Relaxed structures: R-3m Bi(0001) on P63/mmc Os(0001)

1 cell of Bi(0001) on 3 of Os(0001), with [11-20] along [1-100]; the film is strained by +4.5% and +4.5% in the plane and −6.1% along its normal. The learned potential PET-MAD placed the film on the substrate, for up to three pairs of terminations. DFT then relaxed up to 6 Å on each side of the interface, with the rest of the substrate held and the rest of the film rigid, and the same atoms of each slab alone.

The interface (Bi6Os18), relaxed in r2SCAN+rVV10:
24
Lattice="0 4.7258 0 -4.0927 -2.3629 0 0 0 35.84" pbc="T T F"
Os -4.089 -0.785 6.774
Os -1.361 -0.785 6.774
Os -2.725 1.578 6.774
Os -2.725 -1.574 8.861
Os -4.09 0.789 8.861
Os -1.361 0.789 8.861
Os -4.092 -0.787 11.041
Os -1.364 -0.787 11.041
Os -2.728 1.576 11.041
Os -4.088 0.784 13.235
Os -1.36 0.781 13.234
Os -2.724 3.145 13.234
Os -4.086 -0.798 15.394
Os -2.719 1.565 15.373
Os -1.357 3.932 15.377
Os -4.079 0.782 17.461
Os -1.352 0.767 17.464
Os -2.712 3.135 17.457
Bi -0.108 1.661 19.892
Bi -2.774 1.781 21.497
Bi -1.459 -0.768 23.532
Bi -0.043 1.704 25.098
Bi -2.762 1.725 27.556
Bi -1.396 -0.642 29.06

The strained slab of R-3m Bi(0001) alone (Bi6), relaxed in r2SCAN+rVV10:
6
Lattice="0 4.7258 0 -4.0927 -2.3629 0 0 0 22.4" pbc="T T F"
Bi -0.027 1.543 6.522
Bi -2.749 1.553 8.065
Bi -1.383 -0.798 10.411
Bi -0.012 1.575 11.931
Bi -2.731 1.596 14.39
Bi -1.365 -0.771 15.893
